Relaxed structures: amorphous SiO2/HfO2 with an oxide layer of 50% B and 50% Ge

Each slab has the added oxide between SiO2 below and HfO2 above. Learned potentials melted, quenched and relaxed it. DFT then relaxed only its middle, for up to 12 steps.

A slab (B4Ge4Hf24O110Si24), relaxed in r2SCAN:
166
Lattice="10.5 0 0 0 10.5 0 0 0 29" pbc="T T F"
O 8.393 4.509 5.321
O 8.244 7.063 5.311
O 7.973 9.884 5.395
O 0.347 5.81 5.532
O 7.394 2.097 5.663
O 5.726 4.216 5.795
O 3.001 4.612 5.824
Si 9.213 5.822 5.847
O 9.852 1.128 5.999
Si 7.237 3.66 6.099
Si 8.248 0.815 6.171
O 0.649 3.451 6.242
Si 8.273 8.459 6.152
Si 1.443 4.853 6.335
O 4.195 2.248 6.432
Si 4.308 3.884 6.519
O 9.821 8.393 6.589
Si 0.405 1.994 6.879
O 1.873 1.411 7.13
O 1.326 9.439 7.399
Si 3.43 1.327 7.519
O 9.158 5.789 7.474
O 7.431 8.527 7.567
O 3.8 10.243 7.624
O 7.784 0.582 7.725
O 7.485 3.846 7.712
O 1.698 5.361 7.866
Si 0.031 8.687 7.991
O 4.382 4.26 8.123
O 3.086 7.684 8.186
Si 2.68 9.255 8.246
O 10.147 2.132 8.274
Si 8.338 4.94 8.57
Si 7.905 9.722 8.606
Si 1.965 6.646 8.805
O 0.535 7.417 8.862
O 9.495 9.501 8.935
O 3.798 1.893 8.991
O 7.276 5.885 9.366
Si 4.424 3.324 9.504
Si 9.946 2.672 9.744
O 9.223 4.118 9.651
O 2.674 9.533 9.855
O 7.085 9.76 9.986
O 2.334 6.33 10.294
O 5.807 3.072 10.383
O 0.896 2.783 10.474
O 9.181 1.5 10.588
O 3.564 4.163 10.588
Si 6.608 6.257 10.805
O 4.963 6.417 10.828
Si 3.528 5.679 11.144
O 0.607 10.132 11.066
O 7.404 7.564 11.335
Si 2.098 9.621 11.352
Si 7.381 9.173 11.481
Si 9.861 0.447 11.633
O 6.873 5.042 11.815
Si 6.241 3.546 11.922
Si 0.846 2.878 12.088
O 8.738 9.872 12.061
O 3.041 0.087 12.246
O 2.03 8.28 12.23
O 10.169 3.922 12.431
O 6.195 9.488 12.52
O 7.535 2.759 12.564
O 2.896 5.898 12.643
O 0.163 1.443 12.733
O 2.234 3.209 12.715
O 5.033 3.497 12.971
O 0.207 6.653 13.243
Si 1.814 7.016 13.189
B 3.39 0.588 13.45
Ge 8.803 3.569 13.456
O 4.697 0.782 13.838
O 8.601 5.153 14.083
Ge 6.083 10.241 14.072
O 2.541 1.241 14.303
Hf 3.502 3.209 14.262
O 7.487 0.663 14.444
Si 9.606 6.362 14.408
O 0.598 9.936 14.695
O 9.349 2.478 14.758
O 2.143 7.256 14.77
O 8.549 7.513 14.862
Hf 0.64 1.344 15.114
O 3.918 5.007 15.138
O 1.724 3.525 15.43
O 5.88 9.097 15.388
O 6.536 6.356 15.56
O 7.162 3.389 15.693
Ge 7.844 1.779 15.763
O 10.458 6.037 15.801
B 7.617 7.115 15.846
O 3.581 9.44 15.883
O 4.588 2.655 16.025
Hf 1.679 8.938 16.021
Hf 5.712 4.687 16.242
Hf 2.192 5.372 16.194
B 4.793 8.952 16.223
O 9.322 0.884 16.52
O 1.543 0.603 16.828
O 6.31 1.148 16.825
B 4.988 1.674 16.846
O 7.977 7.41 17.168
O 2.082 7.335 17.341
O 10.404 8.741 17.285
O 4.973 8.32 17.438
O 3.597 4.91 17.697
Hf 10.179 6.618 17.719
Ge 9.551 10.199 17.832
O 4.289 1.173 17.921
O 1.016 5.015 17.917
O 6.499 5.01 17.955
O 7.989 9.862 18.538
Hf 2.339 0.898 18.614
O 8.094 2.254 18.562
Hf 6.674 7.997 18.745
O 9.07 5.561 18.829
Hf 6.52 1.012 18.941
Hf 3.413 7.782 18.964
O 0.174 0.186 19.121
Hf 7.644 4.063 19.205
O 2.713 9.586 19.176
Hf 2.467 4.544 19.265
O 5.145 6.796 19.411
O 1.84 2.65 19.505
O 5.787 2.816 19.454
O 5.844 9.645 19.741
O 2.003 6.538 19.873
O 7.338 7.172 20.462
O 9.701 8.123 20.586
O 9.01 3.966 20.858
O 3.917 4.53 20.987
O 6.548 1.149 21.096
O 3.935 1.151 21.147
O 9.255 1.253 21.125
O 6.446 4.596 21.106
O 3.985 8 21.111
Hf 10.342 10.06 21.061
O 1.163 4.623 21.33
Hf 0.494 6.619 21.312
Hf 5.425 2.877 21.483
Hf 5.531 6.41 21.513
Hf 0.093 2.821 21.59
O 1.235 0.964 21.654
Hf 5.332 10.089 21.825
O 1.257 8.568 21.86
Hf 8.106 7.832 22.184
O 6.13 8.358 22.314
Hf 8.017 4.524 22.508
O 9.41 6.256 22.52
Hf 2.711 4.626 22.632
O 8.845 9.731 22.623
Hf 7.885 1.21 22.661
Hf 2.81 1.346 22.793
Hf 2.951 7.972 22.769
O 4.058 2.947 23.023
O 6.779 2.962 22.991
O 4.136 6.238 23.032
O 6.98 6.197 23.01
O 9.254 2.88 23.142
O 1.682 6.381 23.074
O 1.58 2.956 23.195
O 3.512 9.927 23.218
O 6.269 0.267 23.4

A slab (B4Ge4Hf24O110Si24), relaxed in r2SCAN:
166
Lattice="10.5 0 0 0 10.5 0 0 0 29" pbc="T T F"
O 4.413 2.258 5.271
O 3.94 5.146 5.321
O 2.058 3.404 5.46
O 4.41 7.723 5.575
O 2.868 0.084 5.731
O 1.858 6.798 5.73
O 5.436 10.142 5.662
Si 3.628 3.621 5.805
O 9.622 7.086 5.779
O 7.02 7.79 5.937
Si 4.308 0.776 6.019
O 0.536 1.276 5.968
Si 3.434 6.524 6.057
O 0.703 9.109 6.149
Si 5.616 8.594 6.226
O 10.113 3.799 6.3
Si 0.883 2.815 6.389
O 7.891 5.193 6.41
Si 0.564 7.515 6.407
Si 8.194 6.815 6.53
Si 1.424 10.497 6.468
O 8.135 2.381 7.121
Si 8.693 3.921 7.074
O 3.928 3.719 7.394
O 4.317 1.161 7.611
O 3.536 6.479 7.667
O 5.439 8.671 7.843
O 1.507 2.741 7.905
O 0.491 7.145 8.003
O 1.609 0.13 8.09
O 6.822 0.281 8.139
O 8.406 7.182 8.111
Si 4.563 2.6 8.348
Si 7.302 1.797 8.405
O 6.127 2.892 8.446
O 8.848 4.271 8.634
Si 1.221 1.483 8.892
Si 9.74 7.282 9.049
Si 6.03 9.64 8.993
O 10.136 1.561 9.097
Si 3.658 6.551 9.246
O 5.235 6.569 9.726
O 9.832 8.736 9.764
O 4.089 2.661 9.864
O 3.033 5.218 9.939
O 2.78 7.777 9.902
O 7.816 1.709 9.954
O 7.072 8.936 10.009
O 4.819 10.157 9.961
Si 8.821 4.693 10.183
O 9.691 6.093 10.188
O 1.868 1.573 10.375
Si 9.338 1.794 10.478
O 7.299 5.014 10.664
O 9.454 3.375 10.992
Si 6.032 5.968 11.034
Si 3.17 2.231 11.098
Si 9.965 9.343 11.271
O 9.826 0.497 11.369
Si 3.264 5.109 11.545
Si 2.369 7.979 11.479
Si 7.096 8.711 11.621
Si 4.563 10.137 11.574
O 0.908 8.7 11.757
O 4.867 5.19 11.868
O 6.593 7.206 11.917
O 3.949 1.101 11.977
O 2.795 3.585 11.952
O 3.497 9.009 12.045
O 8.641 8.863 12.114
O 2.519 6.464 12.154
O 6.014 9.779 12.258
O 7.087 4.57 13.769
O 9.497 4.816 13.893
B 8.359 4.035 13.977
O 8.488 2.754 14.421
O 4.302 3.995 14.517
O 1.28 4.707 14.527
B 10.439 4.654 14.894
Ge 5.953 4.342 15.082
O 4.346 7.783 15.12
Ge 2.726 4.121 15.309
O 2.413 2.586 16.031
Ge 4.567 9.279 16.049
O 5.935 5.806 16.095
O 9.97 4.435 16.186
O 0.109 1.815 16.338
O 3.181 10.248 16.293
Hf 8.772 2.601 16.368
O 6.746 3.454 16.379
O 6.202 9.745 16.367
O 3.11 5.407 16.505
Ge 4.434 6.665 16.519
B 1.392 1.931 16.707
O 4.216 8.225 17.586
O 8.032 1.248 17.798
O 1.784 1.305 17.906
O 4.701 3.568 18.221
O 8.491 3.659 18.153
O 8.29 6.16 18.201
Hf 6.828 10.19 18.248
O 1.303 3.756 18.276
Hf 6.584 4.694 18.317
O 4.817 6.025 18.258
O 1.245 6.295 18.28
O 4.827 0.481 18.424
Hf 2.868 10.093 18.351
Hf 10.122 4.946 18.476
Hf 3.027 4.746 18.645
O 8.752 9.312 18.629
O 0.866 9.371 18.671
B 10.03 9.662 19.345
O 6.44 8.514 19.408
Hf 4.802 2.092 19.656
Hf 1.322 2.222 19.72
Hf 8.344 2.157 19.677
Hf 4.78 7.419 19.733
Hf 8.277 7.48 19.704
O 6.606 3.27 19.776
Hf 1.263 7.59 19.778
O 3.096 8.588 19.806
O 10.024 0.558 19.953
O 10.063 3.259 19.977
O 2.929 0.764 20.121
O 6.709 0.755 20.107
O 3.046 3.274 20.06
O 6.526 6.023 20.131
O 3.069 6.048 20.187
O 10.011 6.06 20.168
O 10.015 8.578 20.348
O 1.294 1.892 21.804
O 4.796 1.889 21.802
O 8.296 1.889 21.802
O 1.295 7.142 21.811
O 4.794 7.14 21.806
O 8.3 7.139 21.809
O 1.297 4.616 22.004
O 4.796 4.616 22.003
O 8.299 4.614 22.002
O 1.297 9.865 22.001
O 4.798 9.864 21.999
O 8.301 9.863 22.001
Hf 3.048 0.479 22.287
Hf 6.55 0.477 22.286
Hf 10.049 0.479 22.288
Hf 3.047 5.731 22.294
Hf 6.548 5.728 22.293
Hf 10.047 5.73 22.296
Hf 1.296 3.142 23.39
Hf 4.797 3.14 23.388
Hf 8.297 3.14 23.388
Hf 1.297 8.395 23.394
Hf 4.798 8.393 23.39
Hf 8.3 8.392 23.392
O 3.049 1.848 23.758
O 6.547 1.848 23.756
O 10.044 1.847 23.761
O 3.046 4.288 23.817
O 6.547 4.288 23.816
O 10.047 4.288 23.818
O 3.053 7.099 23.766
O 6.545 7.1 23.761
O 10.045 7.097 23.77
O 3.047 9.541 23.814
O 6.549 9.541 23.813
O 10.05 9.539 23.817

A slab (B4Ge4Hf24O110Si24), relaxed in r2SCAN:
166
Lattice="10.5 0 0 0 10.5 0 0 0 29" pbc="T T F"
O 0.461 9.756 5.235
O 0.655 1.933 5.34
O 9.621 7.134 5.43
O 3.019 0.403 5.668
O 9.746 4.379 5.734
Si 1.363 0.512 5.844
Si 9.87 8.713 5.928
O 8.379 9.39 5.918
Si 10.28 2.947 6.325
O 5.738 10.232 6.347
Si 9.252 5.818 6.378
Si 4.124 10.233 6.725
O 7.651 5.815 6.783
O 3.642 8.702 6.786
O 8.962 2.128 6.863
O 4.944 6.432 6.861
Si 7.14 9.61 6.975
O 2.16 6.698 7.324
O 0.056 8.493 7.381
O 1.25 0.537 7.461
Si 3.674 7.267 7.496
O 0.745 3.134 7.641
Si 6.43 6.566 7.576
O 6.796 8.162 7.639
O 10.139 5.967 7.734
Si 0.728 7.141 7.977
O 7.773 0.113 8.089
O 4.055 0.388 8.219
Si 8.644 1.46 8.315
Si 0.999 1.764 8.497
O 10.082 1.259 9.104
O 6.143 5.999 9.097
O 3.961 7.389 9.091
O 2.167 2.145 9.514
O 8.015 2.492 9.49
O 0.82 6.791 9.574
Si 4.163 0.068 9.806
O 5.487 9.592 9.77
O 9.195 4.82 10
Si 5.089 6.732 10.089
Si 0.107 5.561 10.418
O 2.71 10.053 10.431
Si 8.363 3.593 10.689
O 1.093 4.279 10.669
O 4.707 1.192 10.842
O 8.099 9.3 10.76
Si 1.869 2.885 10.938
Si 6.495 9.113 10.958
O 4.147 5.959 11.14
O 6.078 7.568 11.067
O 10.38 9.757 11.092
O 6.934 4.041 11.346
B 9.135 9.588 11.63
Ge 1.417 10.465 11.596
O 3.248 3.228 11.653
O 10.28 6.403 11.738
O 1.144 1.684 11.787
O 9.229 3.222 12.108
Si 5.263 0.817 12.338
O 2.474 7.752 12.303
O 6.084 9.916 12.289
Si 3.485 6.511 12.505
O 6.296 1.949 12.809
Si 6.431 3.556 12.828
O 8.865 9.69 12.998
Si 3.443 3.868 13.117
O 2.648 5.285 13.132
O 5.023 4.196 13.245
B 1.587 8.335 13.173
O 1.574 9.721 13.193
O 4.051 0.577 13.348
Si 10.003 6.631 13.284
O 8.587 7.399 13.454
O 4.612 6.943 13.593
Si 9.155 3.767 13.684
B 8.379 8.709 13.813
O 7.556 3.942 13.937
O 9.937 5.168 13.94
O 0.667 7.604 13.882
O 2.77 2.932 14.202
O 9.807 2.881 14.913
O 7.686 8.952 14.999
Hf 3.637 10.437 15.148
Ge 4.096 7.116 15.249
O 3.146 8.568 15.254
O 4.836 2.937 15.742
Ge 3.076 2.82 15.946
O 2.315 1.169 16.045
O 3.077 5.963 16.01
O 8.298 6.574 16.028
Si 7.242 7.779 16.039
O 5.282 0.188 16.084
O 5.656 7.397 16.059
Ge 0.088 3.401 16.412
O 1.772 3.895 16.463
B 5.672 3.544 16.656
O 5.668 4.874 16.778
O 10.052 4.796 17.294
O 0.03 2.041 17.497
O 6.416 2.733 17.539
O 7.285 7.928 17.738
O 3.603 2.305 17.828
Hf 2.047 6.225 17.759
O 0.322 7.348 17.832
Hf 9.012 6.346 17.885
O 3.51 10.163 17.906
O 7.303 0.125 18.025
Hf 5.319 0.818 17.962
O 0.174 10.135 17.994
O 3.793 7.248 18.104
Hf 5.632 6.249 18.24
Hf 1.863 0.842 18.261
Hf 9.065 0.876 18.433
O 7.537 5.278 18.756
O 2.318 4.81 18.984
O 5.146 4.714 19.431
Hf 3.52 3.414 19.537
Hf 6.922 3.505 19.485
Hf 0.25 8.687 19.473
Hf 3.622 8.779 19.475
Hf 7.213 9.01 19.535
O 5.396 9.937 19.519
O 8.56 2.296 19.709
O 8.947 7.439 19.768
O 1.916 9.909 19.763
O 2.03 2.034 19.881
O 5.378 2.142 19.876
O 1.92 7.409 19.853
O 5.624 7.465 19.912
O 8.999 9.993 19.878
O 0.156 3.327 21.576
O 3.653 3.328 21.574
O 7.155 3.329 21.574
O 0.158 8.58 21.57
O 3.656 8.578 21.572
O 7.159 8.58 21.571
O 0.155 0.8 21.77
O 3.655 0.801 21.767
O 7.157 0.803 21.768
O 0.153 6.051 21.77
O 3.656 6.052 21.769
O 7.154 6.051 21.769
Hf 1.905 1.915 22.058
Hf 5.406 1.916 22.056
Hf 8.907 1.917 22.059
Hf 1.905 7.165 22.054
Hf 5.405 7.167 22.055
Hf 8.903 7.165 22.056
Hf 0.154 4.579 23.16
Hf 3.655 4.579 23.159
Hf 7.153 4.579 23.158
Hf 0.155 9.827 23.157
Hf 3.655 9.829 23.156
Hf 7.156 9.83 23.156
O 1.905 3.283 23.531
O 5.404 3.283 23.529
O 8.906 3.284 23.531
O 1.905 8.534 23.525
O 5.407 8.535 23.526
O 8.905 8.534 23.527
O 1.906 0.474 23.584
O 5.405 0.475 23.581
O 8.905 0.476 23.585
O 1.905 5.725 23.581
O 5.405 5.725 23.583
O 8.901 5.725 23.584

A slab (B4Ge4Hf24O110Si24), relaxed in r2SCAN:
166
Lattice="10.5 0 0 0 10.5 0 0 0 29" pbc="T T F"
O 3.448 8.718 5.243
O 0.634 7.739 5.398
O 6.03 9.548 5.373
O 8.596 8.468 5.732
O 4.009 0.845 5.84
O 7.993 0.663 6.005
Si 2.166 7.961 5.969
Si 4.506 9.771 5.955
O 9.42 3.087 6.123
Si 7.485 9.611 6.146
O 9.349 5.873 6.215
O 2.666 6.396 6.195
O 3.148 3.468 6.307
Si 9.773 7.464 6.288
O 10.472 0.589 6.389
Si 9.185 1.55 6.683
Si 3.411 1.947 6.902
Si 9.834 4.478 6.928
Si 2.521 4.906 6.903
O 0.948 4.583 7.077
O 1.863 9.152 7.084
Si 1.078 0.036 7.445
O 2.069 1.305 7.56
O 4.611 9.432 7.552
O 7.209 9.273 7.709
O 10.144 7.732 7.864
O 4.399 2.02 8.2
O 8.902 1.745 8.283
O 3.348 5.159 8.261
O 9.188 4.302 8.417
Si 5.838 8.989 8.507
O 0.243 10.16 8.785
O 5.655 7.423 8.895
Si 10.395 8.612 9.228
Si 9.118 2.967 9.315
Si 4.035 2.272 9.791
Si 3.096 5.038 9.837
O 5.831 9.844 9.884
O 2.948 3.446 10.049
O 7.837 2.943 10.232
O 1.176 8.301 10.203
O 9.109 8.325 10.196
O 10.403 2.926 10.276
Si 5.719 6.543 10.272
O 6.702 5.259 10.432
O 5.342 2.865 10.488
O 1.788 5.646 10.53
O 4.285 5.871 10.536
O 3.401 1.031 10.625
Si 6.63 3.693 10.929
O 6.085 7.669 11.382
Si 6.21 9.309 11.357
Si 1.216 8.614 11.807
Si 8.883 8.628 11.811
O 7.698 9.738 11.806
Si 0.155 2.932 11.883
Si 2.567 0.886 12.023
O 1.183 1.707 12.091
Si 1.668 5.616 12.158
O 2.288 9.777 12.195
O 10.3 9.247 12.305
O 0.641 4.394 12.424
O 6.788 3.483 12.518
O 5.198 9.843 12.484
O 1.316 7.161 12.558
O 9.292 2.613 12.687
O 8.473 7.414 12.782
O 3.029 5.211 12.968
O 3.436 1.53 13.243
Si 8.09 3.358 13.479
O 3.946 7.76 13.515
Si 4.949 8.961 13.822
O 8.488 4.857 13.92
O 5.734 5.741 14.097
Ge 4.043 6.109 14.072
Hf 7.541 6.519 14.291
B 3.323 2.057 14.487
O 6.377 8.509 14.483
O 7.708 2.525 14.844
O 2.362 2.931 14.933
O 4.223 9.949 14.866
O 1.282 0.558 15.432
O 4.308 1.732 15.419
O 9.281 9.441 15.385
B 4.854 0.489 15.462
O 10.234 3.169 15.547
O 3.424 5.95 15.702
O 1.615 7.563 15.705
Ge 1.121 2.226 15.947
Hf 0.628 9.265 15.879
Ge 8.602 3.171 16.224
B 2.228 6.448 16.231
O 7.977 7.249 16.194
Hf 7.433 9.249 16.188
O 5.868 0.3 16.357
O 8.048 4.703 16.699
O 1.751 5.81 17.317
O 0.935 2.076 17.727
O 8.634 2.163 17.671
O 6.215 8.655 17.762
O 0.68 9.663 17.833
O 8.364 9.967 17.8
O 3.56 2.7 17.965
O 6.019 2.703 17.969
Hf 7.998 6.246 18.009
Hf 4.813 1.105 18.128
O 5.956 6.035 18.073
Hf 9.823 0.709 18.442
O 3.649 8.954 18.37
Hf 4.654 4.425 18.6
O 10.009 5.721 18.625
Ge 4.914 7.633 18.57
O 3.708 6.366 18.928
B 9.775 4.609 19.348
Hf 1.69 5.887 19.309
O 8.387 7.719 19.294
Hf 2.107 2.426 19.449
O 3.244 0.755 19.471
Hf 7.324 2.508 19.529
O 8.514 4.168 19.513
Hf 7.337 9.316 19.54
Hf 2.038 9.503 19.464
O 5.965 0.714 19.715
O 2.952 4.241 19.748
O 8.525 0.792 19.922
O 0.448 4.062 19.905
O 1.181 7.737 19.901
O 0.741 0.709 19.96
O 5.819 3.971 20.06
O 5.736 8.037 20.068
O 7.117 2.448 21.645
O 1.868 2.458 21.644
O 1.87 5.946 21.639
O 7.119 5.95 21.642
O 1.87 9.449 21.643
O 7.12 9.444 21.645
O 4.592 2.447 21.838
O 9.84 2.452 21.836
O 4.594 5.947 21.835
O 9.843 5.95 21.832
O 4.594 9.446 21.835
O 9.845 9.453 21.838
Hf 0.458 0.703 22.128
Hf 5.709 0.697 22.129
Hf 0.461 4.201 22.126
Hf 5.709 4.199 22.128
Hf 0.461 7.699 22.123
Hf 5.712 7.697 22.128
Hf 3.124 2.449 23.227
Hf 8.374 2.449 23.228
Hf 3.125 5.947 23.224
Hf 8.377 5.948 23.226
Hf 3.125 9.446 23.226
Hf 8.375 9.447 23.227
O 1.831 0.705 23.598
O 7.081 0.698 23.598
O 1.833 4.205 23.601
O 7.084 4.202 23.598
O 1.833 7.698 23.595
O 7.084 7.699 23.602
O 9.525 7.698 23.648
O 4.271 0.696 23.651
O 9.522 0.7 23.654
O 4.274 4.197 23.652
O 9.525 4.199 23.651
O 4.274 7.697 23.652

A slab (B4Ge4Hf24O110Si24), relaxed in r2SCAN:
166
Lattice="10.5 0 0 0 10.5 0 0 0 29" pbc="T T F"
O 6.463 9.793 5.41
O 0.962 0.732 5.463
O 8.982 10.395 5.471
O 8.366 7.775 5.648
O 3.79 0.089 5.692
O 9.45 2.54 5.712
O 7.145 3.904 5.791
O 9.337 5.275 6.021
Si 7.912 9.303 5.989
Si 9.97 1.032 6.071
O 4.889 5.607 6.094
O 4.597 8.189 6.138
Si 5.062 9.721 6.248
Si 2.286 0.317 6.328
O 4.737 3.018 6.334
Si 8.681 3.822 6.359
Si 5.747 4.28 6.526
Si 9.066 6.73 6.703
Si 4.341 6.861 6.999
O 0.046 7.358 7.033
O 1.889 9.407 7.039
O 2.49 1.681 7.201
O 2.732 6.909 7.344
Si 3.699 2.698 7.524
Si 1.471 7.931 7.597
O 7.829 9.237 7.623
O 9.979 0.842 7.687
O 5.452 10.163 7.787
O 8.748 3.639 7.979
O 8.011 6.479 7.962
O 3.157 4.156 8.064
O 6.177 4.528 8.076
O 5.326 6.929 8.309
O 4.516 2.015 8.743
O 0.675 4.201 8.703
Si 6.609 5.971 8.683
Si 6.807 9.943 8.677
O 7.715 0.714 9.167
Si 9.356 0.794 9.191
O 1.287 8.16 9.169
Si 9.737 3.72 9.258
Si 2.135 4.245 9.307
O 9.736 2.22 9.903
O 6.489 9.068 10.02
O 9.979 9.999 9.982
Si 3.78 2.003 10.202
O 2.444 2.925 10.18
O 2.16 5.563 10.242
O 6.867 5.831 10.246
O 3.27 0.481 10.299
O 9.402 4.864 10.368
Si 0.453 8.75 10.402
O 10.108 7.477 10.996
O 4.492 5.622 11.253
O 4.691 2.599 11.393
O 1.579 9.305 11.445
Si 9.629 6 11.492
Si 3.048 9.987 11.542
Si 2.941 5.641 11.65
Si 5.989 8.892 11.572
O 4.386 9.107 11.616
Si 6.062 5.818 11.651
O 6.12 7.381 12.174
O 8.281 6.182 12.449
O 6.271 4.402 12.501
O 2.623 6.998 12.467
O 6.864 9.975 12.462
O 2.474 4.4 12.584
O 3.074 0.454 12.829
Si 5.296 3.092 12.825
O 10.488 5.426 12.792
O 5.878 1.694 13.404
Si 6.805 0.439 13.807
B 2.949 7.153 13.784
B 2.39 0.863 13.882
Ge 9.157 5.734 13.98
O 4.429 3.558 14.131
O 2.035 2.122 14.162
O 3.023 8.474 14.197
Ge 2.899 4.379 14.282
O 7.999 1.251 14.563
O 3.216 6.125 14.629
O 7.852 4.675 14.837
O 7.602 6.952 14.85
O 6.28 9.784 14.913
O 1.996 10.479 14.923
B 2.137 9.077 15.014
B 7.013 5.737 15.226
O 10.168 6.018 15.375
Ge 7.417 8.603 15.577
O 8.986 9.256 15.599
O 10.242 2.935 15.784
O 2.01 4.061 15.77
O 5.804 5.67 15.794
O 1.394 8.402 15.899
Hf 8.287 2.618 16.012
Hf 1.61 1.924 16.153
O 3.428 1.691 16.814
Hf 0.262 4.779 16.775
O 6.641 3.299 17.041
O 6.604 8.149 17.082
Hf 10.403 8.964 17.051
O 0.553 0.448 17.174
Ge 5.032 5.906 17.348
O 8.966 4.261 17.477
O 4.077 7.398 17.511
O 8.597 1.291 17.555
O 4.088 4.446 17.597
O 5.772 0.594 17.707
O 9.146 7.594 17.726
Hf 4.924 2.486 17.836
Hf 5.109 9.267 18.009
O 1.088 2.923 18.195
O 1.409 5.749 18.196
O 6.38 5.863 18.531
O 0.996 8.692 18.707
Hf 10.334 1.197 18.854
Hf 7.677 4.131 18.978
Hf 7.71 7.469 18.952
Hf 2.496 7.564 19.047
Hf 7.349 0.729 19.117
Hf 2.551 4.221 19.093
O 6.54 9.266 19.349
O 6.412 2.5 19.406
O 3.73 9.198 19.412
O 9.162 10.062 19.376
O 3.726 2.64 19.496
O 9.027 2.511 19.621
O 8.687 5.854 19.639
O 3.571 5.903 19.664
O 2.445 0.729 21.2
O 7.698 0.735 21.185
O 2.446 4.218 21.206
O 7.698 4.23 21.186
O 2.448 7.716 21.199
O 7.7 7.728 21.183
O 4.969 0.731 21.383
O 10.223 0.731 21.395
O 4.971 4.229 21.389
O 10.224 4.229 21.398
O 4.972 7.727 21.379
O 10.226 7.731 21.39
Hf 3.851 2.478 21.685
Hf 9.107 2.481 21.677
Hf 3.853 5.977 21.684
Hf 9.109 5.981 21.673
Hf 3.855 9.477 21.677
Hf 9.11 9.48 21.674
Hf 1.191 0.727 22.786
Hf 6.439 0.731 22.768
Hf 1.189 4.226 22.79
Hf 6.442 4.231 22.77
Hf 1.19 7.726 22.784
Hf 6.442 7.73 22.765
O 7.729 2.484 23.142
O 7.73 5.984 23.137
O 2.482 9.472 23.147
O 7.729 9.481 23.135
O 0.038 2.478 23.214
O 2.482 2.471 23.163
O 5.29 2.48 23.205
O 0.038 5.981 23.21
O 2.481 5.975 23.159
O 5.291 5.984 23.205
O 0.039 9.478 23.212
O 5.291 9.48 23.198
